Relaxed structures from a DFT study of an adatom of O on the S face on free-standing monolayer MoSSe (Janus 2H)

They can include metastable forms and reference structures, such as a clean host or a free molecule. Learned potentials proposed many of the starting structures, and made any amorphous part.

A slab (Mo36OS36Se36, charge +2), relaxed in r2SCAN+rVV10:
109
Lattice="19.4219 0 0 -9.7109 16.8198 0 0 0 19" pbc="T T F"
Se 6.477 1.869 7.721
Se 9.711 1.872 7.678
Se 12.946 1.874 7.676
Se 16.186 1.874 7.716
Se -1.616 4.662 7.722
Se 4.86 4.683 7.71
Se 8.096 4.682 7.684
Se 11.33 4.683 7.674
Se 14.567 4.68 7.686
Se -3.238 7.478 7.704
Se 0.001 7.463 7.713
Se 3.237 7.469 7.712
Se 6.481 7.492 7.702
Se 9.715 7.492 7.702
Se 12.945 7.489 7.702
Se -4.874 10.296 7.75
Se -1.629 10.279 7.721
Se 1.617 10.275 7.709
Se 4.866 10.284 7.721
Se -0.012 13.079 7.711
Se 3.24 13.079 7.711
Se -1.621 15.883 7.717
Se 1.61 15.879 7.682
Se 4.841 15.879 7.702
Se -0.006 1.834 7.789
Se 3.248 1.869 7.763
Se 1.618 4.635 7.754
Se 8.117 10.307 7.755
Se 11.324 10.304 7.77
Se -3.256 13.081 7.765
Se 6.484 13.08 7.759
Se -4.84 15.87 7.802
Se 8.084 15.879 7.806
Se -6.526 13.13 7.905
Se 9.756 13.137 7.913
Se -8.075 15.906 8.051
Mo 6.52 0.014 9.442
Mo 9.724 0.007 9.383
Mo 12.927 0.005 9.377
Mo 16.119 0.012 9.425
Mo 4.882 2.837 9.424
Mo 8.11 2.817 9.384
Mo 11.329 2.812 9.366
Mo 14.551 2.815 9.383
Mo 17.784 2.812 9.438
Mo -0.006 5.603 9.418
Mo 3.246 5.608 9.413
Mo 6.487 5.619 9.389
Mo 9.716 5.61 9.377
Mo 12.945 5.607 9.378
Mo 16.177 5.607 9.394
Mo -1.619 8.402 9.403
Mo 1.618 8.406 9.402
Mo 4.858 8.409 9.402
Mo 8.095 8.407 9.409
Mo 11.33 8.4 9.417
Mo 14.568 8.398 9.407
Mo -3.232 11.202 9.439
Mo 0.001 11.21 9.405
Mo 3.234 11.211 9.404
Mo 6.468 11.208 9.44
Mo -1.61 14.018 9.424
Mo 1.614 14.02 9.392
Mo 4.842 14.023 9.419
Mo 1.631 2.781 9.478
Mo 9.716 11.188 9.504
Mo 12.947 11.176 9.494
Mo -4.817 13.994 9.517
Mo 8.039 13.997 9.513
Mo 3.387 0.091 9.552
Mo 19.285 0.053 9.568
Mo -8.068 13.982 9.748
S 6.525 1.909 10.938
S 9.73 1.882 10.901
S 12.929 1.879 10.897
S 16.13 1.894 10.939
S -1.641 4.693 10.94
S 4.885 4.709 10.935
S 8.11 4.682 10.907
S 11.33 4.67 10.898
S 14.549 4.676 10.91
S 12.951 7.45 10.924
S -3.236 7.463 10.926
S 0 7.476 10.931
S 3.239 7.479 10.929
S 6.477 7.472 10.925
S 9.71 7.452 10.924
S -1.601 10.261 10.939
S 1.618 10.274 10.927
S 4.837 10.265 10.94
S 0.016 13.08 10.931
S 3.217 13.082 10.927
S -1.56 15.898 10.94
S 1.616 15.893 10.911
S 4.786 15.9 10.935
S -0.036 1.922 11.01
S 3.305 1.973 11.014
S 1.621 4.692 10.952
S -4.827 10.226 10.97
S 8.066 10.237 10.973
S 11.331 10.207 11.002
S -3.176 13.052 10.989
S 6.411 13.058 10.988
O -8.925 15.694 10.996
S -4.694 15.883 11.048
S 7.904 15.897 11.011
S -6.38 12.938 11.097
S 9.642 12.986 11.098
S -7.352 15.767 11.326

A slab (Mo36OS36Se36, charge +2), relaxed in r2SCAN+rVV10:
109
Lattice="19.4219 0 0 -9.7109 16.8198 0 0 0 19" pbc="T T F"
Se 9.713 1.875 7.439
Se 8.095 4.673 7.436
Se 11.332 4.674 7.445
Se 3.239 7.47 7.44
Se 6.481 7.473 7.439
Se 9.714 7.475 7.445
Se 12.947 7.474 7.45
Se -1.622 10.276 7.442
Se 1.62 10.277 7.437
Se 4.859 10.272 7.445
Se 0 13.084 7.437
Se -1.622 15.889 7.44
Se 1.616 15.891 7.445
Se 3.222 1.86 7.515
Se 6.468 1.873 7.452
Se 12.956 1.878 7.473
Se 16.196 1.874 7.53
Se -1.617 4.656 7.503
Se 1.615 4.666 7.482
Se 4.857 4.664 7.452
Se 14.568 4.668 7.475
Se -3.24 7.468 7.455
Se -0.002 7.467 7.453
Se -4.862 10.279 7.455
Se 8.105 10.281 7.473
Se 11.327 10.281 7.475
Se -6.487 13.09 7.503
Se -3.244 13.083 7.453
Se 3.248 13.088 7.46
Se 6.482 13.079 7.504
Se 9.722 13.088 7.53
Se -4.862 15.884 7.482
Se 4.857 15.893 7.504
Se -0.002 1.812 7.65
Se -8.142 15.911 7.65
Se 8.108 15.893 7.648
Mo 6.489 0.006 9.148
Mo 9.706 0.005 9.133
Mo 8.096 2.807 9.133
Mo 11.321 2.81 9.144
Mo 3.25 5.616 9.148
Mo 6.48 5.606 9.133
Mo 9.71 5.605 9.134
Mo 12.94 5.61 9.148
Mo -1.619 8.412 9.141
Mo 1.622 8.411 9.134
Mo 4.858 8.402 9.133
Mo 8.094 8.398 9.144
Mo 11.329 8.4 9.148
Mo 14.565 8.408 9.145
Mo -3.234 11.211 9.141
Mo 0.001 11.213 9.129
Mo 3.236 11.205 9.137
Mo -1.615 14.018 9.134
Mo 1.612 14.018 9.137
Mo 3.297 0 9.231
Mo 12.915 0.005 9.164
Mo 4.868 2.81 9.165
Mo 14.555 2.817 9.193
Mo 1.65 2.854 9.231
Mo -3.245 5.617 9.169
Mo 0.004 5.621 9.172
Mo -6.468 11.2 9.169
Mo 6.462 11.181 9.164
Mo 9.718 11.195 9.193
Mo -4.841 14.011 9.172
Mo 4.844 14.009 9.186
Mo 16.103 0.049 9.263
Mo -1.634 2.833 9.25
Mo 8.095 13.92 9.263
Mo -8.074 13.987 9.25
Mo 9.691 16.807 9.467
S 7.892 15.769 10.645
S 3.287 1.897 10.739
S 6.499 1.877 10.673
S 9.703 1.872 10.661
S 12.909 1.878 10.69
S -1.629 4.735 10.72
S 1.647 4.743 10.708
S 4.876 4.689 10.673
S 8.096 4.673 10.658
S 11.317 4.677 10.667
S 14.545 4.701 10.692
S -3.239 7.494 10.676
S 0.004 7.501 10.673
S 3.244 7.486 10.663
S 6.474 7.466 10.661
S 9.71 7.462 10.667
S 12.946 7.474 10.672
S 4.834 10.249 10.671
S 8.081 10.239 10.69
S 11.344 10.244 10.692
S -4.84 10.267 10.676
S -1.612 10.282 10.66
S 1.615 10.278 10.657
S -6.424 13.041 10.72
S 6.408 12.995 10.723
S -3.212 13.072 10.673
S -0.002 13.078 10.657
S 3.207 13.064 10.675
S -4.779 15.874 10.708
S -1.606 15.885 10.663
S 1.583 15.881 10.671
S 4.748 15.871 10.723
S 16.14 1.924 10.769
S 0.043 2.029 10.766
S 9.737 13.015 10.769
S -7.931 15.842 10.766
O 8.959 16.385 11.564

A slab (Mo36OS36Se36, charge +2), relaxed in r2SCAN+rVV10:
109
Lattice="19.4219 0 0 -9.7109 16.8198 0 0 0 19" pbc="T T F"
Se 0.005 1.893 7.207
Se 3.239 1.869 7.237
Se 6.475 1.868 7.249
Se 9.71 1.868 7.248
Se 12.945 1.869 7.237
Se 16.18 1.894 7.207
Se -1.619 4.681 7.239
Se 1.621 4.679 7.242
Se 4.856 4.673 7.249
Se 11.329 4.673 7.249
Se 14.564 4.679 7.241
Se 6.473 7.474 7.249
Se 9.712 7.474 7.249
Se 4.85 10.272 7.241
Se 8.092 10.275 7.237
Se 11.335 10.272 7.242
Se -6.465 13.076 7.239
Se 3.228 13.076 7.239
Se 6.454 13.065 7.207
Se 9.731 13.065 7.207
Se -8.069 15.876 7.207
Se -4.847 15.883 7.242
Se 1.61 15.883 7.241
Se 4.832 15.876 7.206
Se 8.093 15.885 7.224
Se 8.092 4.671 7.251
Se -3.237 7.479 7.252
Se 0 7.478 7.251
Se 3.235 7.475 7.251
Se 12.949 7.475 7.251
Se -4.852 10.276 7.252
Se -1.619 10.278 7.256
Se 1.615 10.276 7.251
Se -3.234 13.079 7.251
Se -0.003 13.079 7.251
Se -1.619 15.883 7.251
Mo 0.03 0.017 8.884
Mo 6.473 0 8.941
Mo 9.711 -0.001 8.941
Mo 16.155 0.017 8.884
Mo 1.614 2.804 8.923
Mo 4.854 2.802 8.938
Mo 8.093 2.801 8.942
Mo 11.331 2.803 8.937
Mo 14.571 2.803 8.923
Mo 17.804 2.797 8.915
Mo -3.237 5.606 8.937
Mo 0 5.605 8.937
Mo 3.236 5.604 8.941
Mo 6.474 5.607 8.943
Mo 9.71 5.606 8.943
Mo 12.949 5.604 8.941
Mo -4.856 8.409 8.946
Mo -1.618 8.408 8.947
Mo 1.619 8.41 8.945
Mo 4.855 8.41 8.941
Mo 8.093 8.41 8.938
Mo 11.329 8.411 8.941
Mo -6.475 11.212 8.938
Mo -3.237 11.214 8.947
Mo 0 11.213 8.946
Mo 3.238 11.211 8.937
Mo 6.471 11.217 8.923
Mo 9.713 11.217 8.923
Mo -8.096 14.019 8.915
Mo -4.857 14.017 8.937
Mo -1.618 14.015 8.945
Mo 1.619 14.017 8.937
Mo 4.858 14.018 8.914
Mo 8.093 13.981 8.884
Mo -6.476 16.814 8.923
Mo 3.239 16.813 8.923
S 8.092 15.885 10.325
S -0.005 1.856 10.432
S 3.228 1.863 10.441
S 12.957 1.862 10.44
S 16.19 1.856 10.432
S -1.619 4.657 10.443
S 1.615 4.664 10.45
S 14.57 4.663 10.449
S 4.86 10.285 10.449
S 8.092 10.289 10.441
S 11.324 10.285 10.45
S -6.486 13.089 10.443
S 3.249 13.088 10.442
S 6.482 13.093 10.431
S 9.703 13.093 10.431
S -8.106 15.887 10.433
S -4.864 15.886 10.45
S 1.627 15.886 10.449
S 4.869 15.886 10.431
S 6.47 1.868 10.454
S 9.714 1.868 10.453
S 4.853 4.669 10.454
S 8.092 4.671 10.456
S 11.331 4.669 10.453
S -3.237 7.47 10.457
S 0 7.47 10.457
S 3.238 7.474 10.455
S 6.475 7.478 10.453
S 9.71 7.478 10.453
S 12.946 7.474 10.455
S -4.86 10.281 10.457
S -1.619 10.278 10.46
S 1.622 10.281 10.457
S -3.241 13.084 10.457
S 0.004 13.084 10.457
S -1.619 15.886 10.455
O 8.091 15.883 11.794

A slab (Mo36OS36Se36), relaxed in r2SCAN+rVV10:
109
Lattice="19.4219 0 0 -9.7109 16.8198 0 0 0 19" pbc="T T F"
Se 0.003 1.89 7.2
Se 3.239 1.869 7.221
Se 6.475 1.869 7.225
Se 9.711 1.869 7.226
Se 12.947 1.869 7.222
Se 16.182 1.89 7.201
Se -1.618 4.679 7.222
Se 1.621 4.678 7.223
Se 4.856 4.672 7.225
Se 8.093 4.672 7.226
Se 11.329 4.672 7.226
Se 14.565 4.678 7.223
Se -3.236 7.478 7.227
Se 0 7.478 7.227
Se 3.237 7.476 7.227
Se 6.474 7.474 7.226
Se 9.712 7.474 7.226
Se 12.949 7.475 7.227
Se -4.853 10.277 7.227
Se -1.618 10.278 7.229
Se 1.617 10.277 7.227
Se 4.852 10.274 7.223
Se 8.093 10.277 7.222
Se 11.334 10.273 7.223
Se -6.467 13.078 7.222
Se -3.234 13.08 7.227
Se -0.002 13.08 7.227
Se 3.231 13.078 7.223
Se 6.458 13.069 7.201
Se 9.728 13.069 7.201
Se -8.072 15.877 7.2
Se -4.848 15.884 7.223
Se -1.618 15.884 7.227
Se 1.613 15.884 7.223
Se 4.836 15.877 7.202
Se 8.093 15.885 7.222
Mo 0.03 0.017 8.883
Mo 6.475 0 8.916
Mo 9.711 0 8.917
Mo 16.157 0.017 8.883
Mo -1.618 2.802 8.904
Mo 1.615 2.806 8.907
Mo 4.856 2.803 8.914
Mo 8.093 2.803 8.917
Mo 11.33 2.803 8.915
Mo 14.571 2.806 8.908
Mo -3.238 5.608 8.915
Mo 0.002 5.608 8.915
Mo 3.238 5.606 8.916
Mo 6.474 5.606 8.917
Mo 9.711 5.606 8.917
Mo 12.948 5.606 8.917
Mo -4.855 8.41 8.918
Mo -1.618 8.41 8.919
Mo 1.619 8.41 8.918
Mo 4.856 8.409 8.917
Mo 8.093 8.41 8.915
Mo 11.33 8.409 8.917
Mo -6.473 11.211 8.915
Mo -3.237 11.213 8.919
Mo 0 11.213 8.919
Mo 3.237 11.211 8.915
Mo 6.47 11.215 8.908
Mo 9.716 11.215 8.908
Mo -8.093 14.017 8.904
Mo -4.853 14.016 8.915
Mo -1.618 14.016 8.918
Mo 1.617 14.016 8.915
Mo 4.857 14.017 8.904
Mo 8.093 13.983 8.884
Mo -6.473 16.814 8.907
Mo 3.237 16.814 8.908
S 8.094 15.886 10.326
S -0.001 1.864 10.427
S 3.233 1.866 10.431
S 6.473 1.869 10.439
S 9.713 1.869 10.439
S 12.952 1.866 10.432
S 16.187 1.864 10.428
S -1.618 4.667 10.433
S 1.618 4.67 10.437
S 4.855 4.67 10.439
S 8.093 4.672 10.44
S 11.33 4.67 10.439
S 14.567 4.67 10.437
S -3.237 7.474 10.441
S 0 7.474 10.441
S 3.238 7.475 10.44
S 6.475 7.476 10.439
S 9.71 7.476 10.439
S 12.948 7.475 10.44
S -4.856 10.279 10.441
S -1.618 10.278 10.442
S 1.62 10.279 10.441
S 4.857 10.28 10.437
S 8.093 10.283 10.432
S 11.329 10.28 10.437
S -6.478 13.084 10.433
S -3.237 13.082 10.441
S 0.001 13.082 10.441
S 3.242 13.084 10.434
S 6.478 13.086 10.428
S 9.709 13.086 10.428
S -8.097 15.886 10.428
S -4.857 15.885 10.437
S -1.618 15.886 10.44
S 1.621 15.885 10.437
S 4.861 15.886 10.428
O 8.097 15.887 11.8

A slab (Mo36OS36Se36, charge +1, net moment 1 μB), relaxed in r2SCAN+rVV10:
109
Lattice="19.4219 0 0 -9.7109 16.8198 0 0 0 19" pbc="T T F"
Se 0.003 1.892 7.205
Se 3.239 1.869 7.23
Se 6.474 1.868 7.236
Se 9.71 1.869 7.235
Se 12.947 1.869 7.228
Se 16.181 1.891 7.202
Se -1.618 4.679 7.23
Se 1.62 4.678 7.232
Se 4.856 4.673 7.237
Se 8.093 4.671 7.238
Se 11.328 4.672 7.235
Se 14.564 4.679 7.231
Se -3.238 7.477 7.237
Se 0 7.479 7.238
Se 3.237 7.475 7.239
Se 6.473 7.474 7.237
Se 9.711 7.475 7.236
Se 12.95 7.475 7.237
Se -4.853 10.278 7.238
Se -1.618 10.278 7.241
Se 1.615 10.276 7.238
Se 4.851 10.274 7.232
Se 8.094 10.276 7.23
Se 11.333 10.272 7.232
Se -6.466 13.077 7.231
Se -3.235 13.079 7.238
Se -0.002 13.081 7.237
Se 3.231 13.077 7.23
Se 6.456 13.067 7.205
Se 9.729 13.068 7.205
Se -8.072 15.876 7.205
Se -4.848 15.884 7.232
Se -1.618 15.883 7.237
Se 1.611 15.883 7.231
Se 4.834 15.878 7.203
Se 8.093 15.884 7.224
Mo 0.029 0.019 8.885
Mo 9.712 0.002 8.927
Mo 16.156 0.016 8.883
Mo 1.616 2.803 8.916
Mo 4.855 2.805 8.926
Mo 8.09 2.801 8.928
Mo 11.332 2.801 8.924
Mo 14.571 2.806 8.914
Mo 17.8 2.798 8.909
Mo -3.236 5.605 8.925
Mo 0 5.609 8.925
Mo 3.234 5.604 8.928
Mo 6.477 5.604 8.929
Mo 9.711 5.609 8.928
Mo 12.946 5.604 8.927
Mo -4.855 8.412 8.93
Mo -1.621 8.407 8.931
Mo 1.621 8.408 8.931
Mo 4.856 8.413 8.928
Mo 8.09 8.409 8.926
Mo 11.332 8.408 8.928
Mo -3.235 11.211 8.931
Mo 0 11.216 8.931
Mo 3.235 11.211 8.925
Mo 6.473 11.215 8.916
Mo 9.715 11.219 8.916
Mo 12.945 11.21 8.925
Mo -8.092 14.016 8.91
Mo -4.854 14.02 8.925
Mo -1.621 14.014 8.93
Mo 1.62 14.015 8.924
Mo 4.858 14.021 8.909
Mo 8.09 13.981 8.885
Mo -6.477 16.813 8.915
Mo -3.235 16.818 8.928
Mo 3.236 16.813 8.914
S 8.092 15.886 10.327
S -0.005 1.862 10.43
S 3.232 1.864 10.437
S 6.471 1.868 10.446
S 9.714 1.869 10.445
S 12.955 1.864 10.435
S 16.187 1.86 10.431
S -1.619 4.662 10.438
S 1.616 4.667 10.443
S 4.855 4.67 10.446
S 8.094 4.671 10.447
S 11.33 4.669 10.446
S 14.568 4.667 10.442
S -3.238 7.471 10.448
S -0.001 7.473 10.448
S 3.239 7.474 10.448
S 6.475 7.476 10.446
S 9.71 7.477 10.446
S 12.948 7.473 10.447
S -4.858 10.28 10.448
S -1.618 10.278 10.45
S 1.62 10.28 10.448
S 4.858 10.283 10.443
S 8.094 10.285 10.437
S 11.326 10.281 10.443
S -6.48 13.085 10.438
S -3.24 13.083 10.448
S 0.003 13.084 10.448
S 3.245 13.087 10.438
S 6.478 13.089 10.43
S 9.706 13.089 10.431
S -8.102 15.885 10.431
S -4.86 15.886 10.443
S -1.617 15.885 10.447
S 1.623 15.886 10.442
S 4.864 15.888 10.431
O 8.093 15.885 11.798

A slab (Mo36OS36Se36), relaxed in HSE06:
109
Lattice="19.289 0 0 -9.6445 16.7047 0 0 0 19" pbc="T T F"
Se 0.003 1.876 7.21
Se 3.216 1.857 7.228
Se 6.431 1.856 7.231
Se 9.644 1.856 7.231
Se 12.859 1.856 7.228
Se 16.072 1.876 7.211
Se -1.607 4.647 7.229
Se 1.61 4.646 7.229
Se 4.823 4.641 7.231
Se 8.037 4.64 7.232
Se 11.252 4.641 7.231
Se 14.465 4.646 7.229
Se -3.214 7.427 7.233
Se 0 7.427 7.233
Se 3.214 7.425 7.233
Se 6.43 7.424 7.231
Se 9.645 7.424 7.231
Se 12.86 7.425 7.233
Se -4.82 10.207 7.233
Se -1.607 10.208 7.235
Se 1.605 10.207 7.233
Se 4.818 10.204 7.229
Se 8.037 10.208 7.228
Se 11.257 10.204 7.229
Se -6.423 12.989 7.229
Se -3.212 12.991 7.233
Se -0.002 12.991 7.233
Se 3.209 12.989 7.229
Se 6.414 12.98 7.21
Se 9.661 12.98 7.21
Se -8.018 15.769 7.21
Se -4.816 15.775 7.229
Se -1.607 15.776 7.233
Se 1.601 15.775 7.229
Se 4.804 15.769 7.211
Se 8.037 15.777 7.233
Mo 0.028 0.016 8.886
Mo 6.431 0.001 8.914
Mo 9.644 0 8.914
Mo 16.047 0.016 8.887
Mo -1.607 2.783 8.904
Mo 1.604 2.787 8.906
Mo 4.823 2.784 8.912
Mo 8.037 2.784 8.914
Mo 11.252 2.784 8.912
Mo 14.471 2.787 8.907
Mo -3.216 5.57 8.913
Mo 0.002 5.57 8.913
Mo 3.216 5.568 8.914
Mo 6.43 5.568 8.914
Mo 9.645 5.568 8.914
Mo 12.859 5.569 8.914
Mo -4.821 8.353 8.916
Mo -1.607 8.352 8.916
Mo 1.607 8.352 8.916
Mo 4.823 8.352 8.914
Mo 8.037 8.352 8.912
Mo 11.252 8.352 8.914
Mo -6.428 11.135 8.913
Mo -3.214 11.136 8.916
Mo 0 11.136 8.917
Mo 3.214 11.134 8.913
Mo 6.425 11.138 8.907
Mo 9.65 11.138 8.907
Mo -8.037 13.921 8.903
Mo -4.82 13.921 8.913
Mo -1.607 13.92 8.916
Mo 1.606 13.921 8.913
Mo 4.823 13.921 8.904
Mo 8.037 13.889 8.887
Mo -6.429 16.7 8.907
Mo 3.214 16.7 8.907
S 8.037 15.777 10.326
S 0 1.854 10.42
S 3.212 1.854 10.423
S 6.429 1.857 10.429
S 9.646 1.857 10.429
S 12.863 1.854 10.423
S 16.075 1.855 10.421
S -1.607 4.636 10.425
S 1.608 4.639 10.428
S 4.823 4.639 10.429
S 8.037 4.64 10.43
S 11.252 4.639 10.429
S 14.467 4.639 10.428
S -3.214 7.423 10.432
S 0 7.423 10.432
S 3.216 7.424 10.431
S 6.431 7.425 10.43
S 9.644 7.425 10.429
S 12.859 7.424 10.431
S -4.823 10.209 10.432
S -1.607 10.208 10.432
S 1.608 10.209 10.432
S 4.823 10.209 10.428
S 8.037 10.212 10.423
S 11.252 10.209 10.428
S -6.432 12.994 10.425
S -3.215 12.993 10.432
S 0.001 12.993 10.432
S 3.218 12.994 10.425
S 6.431 12.994 10.421
S 9.644 12.994 10.421
S -8.038 15.777 10.421
S -4.823 15.777 10.428
S -1.607 15.777 10.431
S 1.608 15.777 10.428
S 4.824 15.777 10.421
O 8.038 15.777 11.79

A slab (Mo36OS36Se36, charge -1, net moment 1 μB), relaxed in r2SCAN+rVV10:
109
Lattice="19.4219 0 0 -9.7109 16.8198 0 0 0 19" pbc="T T F"
Se 0.003 1.889 7.201
Se 3.239 1.869 7.221
Se 6.476 1.868 7.224
Se 9.711 1.868 7.224
Se 12.948 1.868 7.221
Se 16.183 1.889 7.201
Se -1.618 4.679 7.221
Se 1.621 4.678 7.222
Se 4.857 4.672 7.224
Se 8.093 4.672 7.225
Se 11.33 4.672 7.224
Se 14.565 4.677 7.222
Se -3.236 7.477 7.225
Se 0.001 7.478 7.225
Se 3.237 7.475 7.225
Se 6.474 7.475 7.224
Se 9.712 7.474 7.224
Se 12.949 7.475 7.226
Se -4.853 10.277 7.225
Se -1.618 10.278 7.227
Se 1.617 10.277 7.225
Se 4.852 10.274 7.222
Se 8.093 10.277 7.221
Se 11.334 10.274 7.222
Se -6.467 13.078 7.221
Se -3.234 13.08 7.225
Se -0.001 13.08 7.225
Se 3.231 13.078 7.221
Se 6.458 13.069 7.201
Se 9.728 13.069 7.202
Se -8.073 15.876 7.201
Se -4.848 15.884 7.222
Se -1.618 15.884 7.225
Se 1.613 15.883 7.222
Se 4.837 15.877 7.201
Se 8.093 15.885 7.226
Mo 0.031 0.017 8.884
Mo 6.476 0 8.912
Mo 9.711 0 8.914
Mo 16.154 0.016 8.883
Mo -1.618 2.803 8.901
Mo 1.615 2.805 8.904
Mo 4.856 2.803 8.912
Mo 8.093 2.803 8.912
Mo 11.33 2.803 8.91
Mo 14.571 2.805 8.907
Mo -3.237 5.608 8.911
Mo 0.001 5.608 8.913
Mo 3.238 5.607 8.912
Mo 6.475 5.606 8.912
Mo 9.712 5.606 8.914
Mo 12.948 5.606 8.913
Mo -4.854 8.41 8.916
Mo -1.618 8.409 8.914
Mo 1.619 8.41 8.914
Mo 4.856 8.409 8.914
Mo 8.093 8.41 8.911
Mo 11.33 8.408 8.912
Mo -6.472 11.211 8.911
Mo -3.236 11.212 8.914
Mo 0.001 11.213 8.916
Mo 3.236 11.211 8.911
Mo 6.47 11.215 8.905
Mo 9.715 11.215 8.907
Mo -8.092 14.016 8.901
Mo -4.853 14.016 8.913
Mo -1.617 14.016 8.914
Mo 1.617 14.016 8.911
Mo 4.857 14.017 8.903
Mo 8.092 13.981 8.883
Mo -6.473 16.814 8.904
Mo 3.237 16.814 8.905
S 8.093 15.885 10.322
S -0.001 1.867 10.423
S 3.233 1.866 10.425
S 6.475 1.868 10.433
S 9.713 1.87 10.433
S 12.951 1.865 10.426
S 16.189 1.864 10.423
S -1.619 4.667 10.428
S 1.62 4.67 10.43
S 4.856 4.672 10.433
S 8.092 4.671 10.433
S 11.331 4.669 10.433
S 14.568 4.671 10.431
S -3.235 7.473 10.435
S 0.001 7.476 10.435
S 3.237 7.474 10.434
S 6.477 7.475 10.433
S 9.711 7.477 10.433
S 12.947 7.474 10.434
S -4.855 10.28 10.435
S -1.619 10.278 10.435
S 1.621 10.278 10.435
S 4.857 10.28 10.431
S 8.091 10.282 10.426
S 11.33 10.279 10.431
S -6.478 13.083 10.428
S -3.236 13.081 10.434
S 0.001 13.083 10.435
S 3.24 13.083 10.428
S 6.477 13.084 10.424
S 9.71 13.086 10.423
S -8.094 15.884 10.423
S -4.856 15.886 10.43
S -1.619 15.885 10.434
S 1.621 15.884 10.431
S 4.859 15.886 10.424
O 8.093 15.886 11.799

A slab (Mo36OS36Se36, charge -2), relaxed in r2SCAN+rVV10:
109
Lattice="19.4219 0 0 -9.7109 16.8198 0 0 0 19" pbc="T T F"
Se 8.102 15.889 7.05
Se 16.188 1.85 7.205
Se -0.008 1.857 7.197
Se 3.234 1.866 7.2
Se 6.473 1.867 7.199
Se 9.714 1.868 7.2
Se 12.95 1.869 7.202
Se -1.618 4.658 7.203
Se 1.612 4.668 7.202
Se 4.854 4.671 7.199
Se 8.094 4.672 7.201
Se 11.333 4.673 7.199
Se 14.576 4.671 7.199
Se -3.233 7.475 7.203
Se 0 7.475 7.203
Se 3.236 7.478 7.202
Se 6.475 7.477 7.2
Se 9.714 7.477 7.199
Se 12.954 7.478 7.2
Se -4.853 10.281 7.203
Se -1.616 10.279 7.203
Se 1.621 10.281 7.204
Se 4.857 10.289 7.202
Se 8.095 10.28 7.202
Se 11.334 10.286 7.199
Se -6.484 13.088 7.203
Se -3.236 13.081 7.203
Se 0.004 13.081 7.204
Se 3.254 13.091 7.206
Se 6.487 13.095 7.2
Se 9.698 13.094 7.204
Se -8.106 15.883 7.197
Se -4.861 15.88 7.201
Se -1.616 15.882 7.202
Se 1.628 15.88 7.201
Se 4.874 15.891 7.202
Mo 3.247 0.009 8.894
Mo 12.934 0.016 8.896
Mo 1.632 2.805 8.894
Mo 4.856 2.802 8.889
Mo 8.092 2.801 8.888
Mo 11.33 2.805 8.89
Mo 14.545 2.815 8.896
Mo 17.804 2.796 8.891
Mo -3.231 5.607 8.894
Mo -0.004 5.605 8.893
Mo 3.234 5.607 8.89
Mo 6.473 5.607 8.888
Mo 9.715 5.608 8.888
Mo 12.956 5.61 8.889
Mo -4.851 8.412 8.892
Mo -1.617 8.412 8.894
Mo 1.618 8.411 8.893
Mo 4.853 8.415 8.891
Mo 8.095 8.409 8.89
Mo 11.337 8.414 8.889
Mo -6.47 11.217 8.893
Mo -3.234 11.212 8.894
Mo 0.001 11.213 8.894
Mo 3.238 11.218 8.895
Mo 6.482 11.194 8.896
Mo 9.712 11.189 8.896
Mo -4.857 14.012 8.893
Mo -1.617 14.014 8.893
Mo 1.623 14.014 8.895
Mo 4.868 14.023 8.893
Mo 11.325 14.019 8.891
Mo 8.092 14.142 8.891
Mo -3.237 16.815 8.89
Mo 0.004 16.814 8.89
Mo 6.587 16.753 8.892
Mo 9.623 16.768 8.884
S 0.001 1.849 10.406
S 16.181 1.846 10.401
S 3.239 1.869 10.415
S 6.474 1.866 10.411
S 9.712 1.866 10.411
S 12.944 1.873 10.417
S -1.618 4.66 10.417
S 1.616 4.671 10.416
S 4.854 4.672 10.411
S 8.094 4.672 10.409
S 11.334 4.676 10.411
S 14.57 4.677 10.419
S -3.233 7.476 10.416
S 0 7.475 10.416
S 3.236 7.476 10.414
S 6.473 7.476 10.411
S 9.717 7.477 10.411
S 12.953 7.478 10.413
S -4.852 10.28 10.416
S -1.617 10.279 10.417
S 1.62 10.28 10.417
S 4.856 10.282 10.419
S 8.095 10.273 10.417
S 11.336 10.279 10.419
S -6.483 13.087 10.416
S -3.237 13.08 10.416
S 0.002 13.081 10.417
S 3.252 13.09 10.417
S 6.498 13.09 10.407
S 9.691 13.089 10.401
S -8.108 15.895 10.405
S -4.856 15.883 10.416
S -1.617 15.883 10.414
S 1.621 15.883 10.419
S 4.876 15.902 10.405
S 8.103 15.889 10.466
O 8.116 15.894 11.95
